Relaxed structures from a DFT study of an N dangling bond (backed by three Ga) near the interface of Al2O3 on Al0.25Ga0.75N(0001)

They can include metastable forms and reference structures, such as a clean host or a free molecule. Learned potentials proposed many of the starting structures, and made any amorphous part.

A reaction's end (Al71Ga56H5N75O79, net moment 1 μB), relaxed in HSE06:
286
Lattice="11.4785 0 0 -0.4415 11.47 0 -0.3357 -0.4538 23.5157" pbc="T T T"
N 3.489 0.882 0.02
N 5.577 3.178 0.053
N 2.526 3.995 0.12
N 10.944 4.794 0.129
N 7.838 5.494 0.077
N 0.798 10.079 0.074
N 0.354 1.679 0.21
N 8.722 2.398 0.16
N 4.706 6.289 0.21
N 6.916 8.594 0.191
N 6.532 0.162 0.325
N 1.73 7.077 0.289
N 10.033 7.841 0.334
N 3.944 9.326 0.258
N 9.111 10.921 0.331
Al 5.171 1.458 0.733
Ga 2.182 2.176 0.727
Ga 7.345 3.718 0.694
Ga 10.472 3.004 0.761
Ga 4.317 4.461 0.77
Ga 1.22 5.25 0.809
Ga 9.563 5.998 0.818
Ga 6.533 6.763 0.784
Ga 2.562 10.62 0.762
Ga 10.953 11.334 0.813
Al 8.28 0.717 0.886
Al 3.482 7.571 0.852
Ga 0.349 8.344 0.863
Ga 8.661 9.093 0.904
Al 5.66 9.835 0.866
N 5.165 1.392 2.678
N 2.148 2.167 2.703
N 10.51 2.968 2.713
N 7.392 3.724 2.694
N 4.309 4.489 2.731
N 6.516 6.798 2.74
N 3.392 7.559 2.739
N 2.545 10.666 2.724
N 8.236 0.681 2.764
N 1.234 5.299 2.763
N 9.605 6.012 2.772
N 0.386 8.303 2.802
N 8.718 9.089 2.82
N 5.654 9.889 2.752
N 10.943 11.368 2.755
Al 6.496 0.181 3.341
Al 3.437 0.929 3.339
Ga 5.632 3.192 3.322
Ga 2.544 3.973 3.348
Ga 3.862 9.365 3.35
Ga 0.36 1.695 3.357
Ga 8.729 2.474 3.357
Ga 10.944 4.745 3.384
Ga 7.824 5.501 3.361
Ga 4.746 6.282 3.354
Al 1.676 7.041 3.379
Ga 10.061 7.804 3.387
Ga 6.946 8.577 3.408
Ga 0.804 10.113 3.401
Ga 9.157 10.888 3.396
N 6.517 0.177 5.243
N 3.4 0.895 5.257
N 0.309 1.72 5.315
N 8.779 2.474 5.317
N 5.64 3.212 5.281
N 2.54 3.974 5.3
N 10.923 4.705 5.344
N 7.806 5.542 5.315
N 4.79 6.313 5.313
N 1.661 7.033 5.278
N 10.031 7.836 5.338
N 3.835 9.385 5.301
N 0.821 10.125 5.346
N 9.169 10.837 5.348
N 6.984 8.561 5.359
Ga 8.282 0.679 5.926
Ga 5.172 1.428 5.9
Ga 2.093 2.19 5.946
Al 10.501 2.956 5.948
Ga 7.411 3.732 5.918
Ga 4.316 4.505 5.891
Ga 9.6 6.024 5.923
Al 6.526 6.804 5.911
Ga 3.426 7.58 5.916
Ga 0.344 8.325 5.938
Al 8.731 9.084 5.933
Ga 5.628 9.867 5.914
Al 2.548 10.63 5.925
Ga 11.386 -0.083 5.963
Ga 1.219 5.251 5.951
N 4.268 4.495 7.832
N 6.532 6.806 7.799
N 8.751 9.098 7.829
N 2.565 10.607 7.826
N -0.059 -0.051 7.921
N 8.283 0.705 7.885
N 5.158 1.445 7.852
N 2.057 2.227 7.924
N 10.497 2.904 7.859
N 7.436 3.7 7.871
N 1.25 5.226 7.928
N 9.617 6.011 7.865
N 3.431 7.622 7.869
N 0.347 8.315 7.887
N 5.584 9.876 7.862
Ga 5.625 3.235 8.438
Ga 4.756 6.298 8.414
Ga 6.96 8.618 8.438
Ga 6.499 0.192 8.501
Ga 3.394 0.921 8.509
Al 0.329 1.689 8.542
Al 8.747 2.449 8.459
Al 2.571 3.97 8.479
Ga 10.906 4.718 8.504
Ga 7.84 5.523 8.467
Ga 1.678 7.053 8.507
Ga 10.057 7.793 8.505
Al 3.855 9.378 8.468
Ga 0.808 10.094 8.535
Ga 9.193 10.886 8.499
N 8.775 2.472 10.342
N 4.768 6.279 10.334
N 5.602 3.271 10.375
N 2.651 3.981 10.39
N 7.81 5.538 10.416
N 6.938 8.699 10.372
N 3.854 9.415 10.365
N 9.214 10.884 10.446
N 6.46 0.207 10.463
N 3.367 0.892 10.479
N 0.303 1.682 10.494
N 10.875 4.699 10.475
N 1.693 7.029 10.481
N 10.062 7.76 10.452
N 0.851 10.044 10.5
Ga 7.403 3.717 10.915
Ga 1.233 5.201 10.89
Ga 5.122 1.515 11.025
Al 10.457 2.933 11.04
Al 4.383 4.562 10.985
Ga 6.503 6.867 10.958
Ga 3.495 7.598 10.97
Ga 8.747 9.108 10.999
Al 5.593 9.909 10.986
Ga 8.282 0.689 11.054
Ga 2.084 2.231 11.064
Ga 0.34 8.256 11.144
Al 2.553 10.602 11.109
Ga -0.059 -0.184 11.181
Ga 9.537 6.011 11.171
H 8.321 0.718 12.594
O 7.334 3.367 12.748
O 1.154 4.991 12.72
O 6.605 7.349 12.722
O 5.333 9.907 12.726
O 4.738 2.023 12.844
O 4.736 4.762 12.75
O 3.882 7.481 12.771
O 9.074 8.959 12.821
O 10.404 2.978 12.866
O 2.592 10.788 12.906
O 1.878 2.43 12.986
O 9.006 6.114 13.007
O 0.238 7.874 13.047
O -0.238 10.722 12.985
Al 5.69 3.384 13.625
Al 8.163 7.648 13.555
Al 8.756 2.852 13.746
Al 0.512 3.561 13.663
Al 5.328 8.294 13.691
Al 3.996 6.041 13.796
Al 0.837 6.372 13.785
Al 4.166 10.734 13.832
Al 10.579 9.193 13.943
Al 3.326 2.161 13.982
Al 1.14 11.153 14.186
O 8.693 1.282 14.62
O -0.366 5.358 14.598
O 2.413 6.171 14.647
O 5.547 0.4 14.813
O 4.153 3.527 14.844
Al 9.334 5.708 14.796
O 6.972 8.562 14.751
O 5.109 6.781 14.911
O 4.25 9.306 14.865
O 3.103 0.687 14.991
O 0.439 0.804 15.05
O 9.025 3.957 15.047
O 9.598 7.605 14.989
O 6.695 2.911 15.081
O 0.75 9.652 15.125
O 9.483 10.196 15.111
Al 10.169 0.448 15.254
Al 7.048 1.084 15.431
O 0.844 3.354 15.395
O 7.525 5.854 15.531
Al 8.016 9.54 15.834
Al 6.515 7.241 16.005
Al 7.503 4.14 16.177
Al -0.117 4.741 16.328
Al 4.518 0.752 16.352
Al 2.359 6.349 16.418
O 7.277 11.008 16.399
Al 0.554 1.929 16.544
Al 4.355 3.859 16.586
Al 4.032 9.028 16.554
O 2.517 8.101 16.728
O 10.316 1.284 16.776
O 9.748 5.694 16.817
Al 0.992 9.112 16.774
O 0.744 6.141 16.866
Al 9.648 7.475 16.912
O 6.158 1.33 17.03
O 7.989 8.176 16.978
O 3.828 2.264 17.136
O 5.933 4.416 17.228
O 5.312 7.946 17.221
O 3.272 5.113 17.286
O 10.808 8.782 17.305
O 3.954 10.659 17.298
O -0.2 3.409 17.551
O 8.491 3.705 17.662
Al 7.167 0.279 17.922
Al 9.611 2.387 17.943
O 1.528 1.309 17.956
O 1.562 9.803 18.366
O 8.49 1.1 18.639
Al 9.077 5.246 18.555
Al 3.26 2.232 18.81
O 9.724 7.12 18.86
Al 5.065 7.583 18.943
Al 5.886 4.545 19.048
Al 10.285 9.217 18.98
Al 1.526 -0.076 19.097
O 5.903 10.703 19.085
O 2.103 3.592 19.212
Al 2.925 5.221 19.242
O 8.687 10.021 19.225
Al 4.083 10.565 19.212
O -0.63 10.934 19.198
Al 0.271 3.373 19.339
O 4.647 5.92 19.3
O 3.738 8.729 19.263
O 1.678 6.561 19.355
O 3.396 0.523 19.477
O 10.532 2.081 19.485
O 4.784 3.195 19.531
O 10.636 4.85 19.487
Al 1.942 8.363 19.529
Al 9.84 0.397 19.567
O 7.524 5.116 19.576
Al -0.192 6.572 19.692
Al 7.109 9.604 19.728
O 6.486 8.017 19.812
O 0.115 8.426 19.964
H 1.035 1.45 20.573
O 1.177 11.05 21.034
O 6.712 2.005 21.229
O 0.541 3.58 21.223
O 3.045 5.035 21.172
O 3.985 10.519 21.191
O 9.286 0.528 21.295
O 3.419 2.2 21.442
Al 5.223 2.856 21.419
O 5.785 4.678 21.43
O 2.048 8.548 21.355
O 8.927 3.77 21.486
Al 7.579 5.042 21.517
O 10.796 6.29 21.458
O 7.231 9.673 21.499
Al 3.193 0.368 21.552
O 8.002 6.839 21.611
O 4.818 7.552 21.604
O 10.015 9.187 21.633
Al 0.47 9.471 21.644
Al 2.24 3.552 21.748
Al 10.576 4.478 21.732
Al 8.326 2.04 21.781
Al 6.614 7.992 21.76
Al 4.461 5.809 21.858
Al 3.664 8.913 21.907
Al 9.61 7.455 22.024
Al 8.743 10.392 22.027
H 0.006 1.204 22.707
H 6.225 -0.312 22.817
H 1.367 6.649 22.786
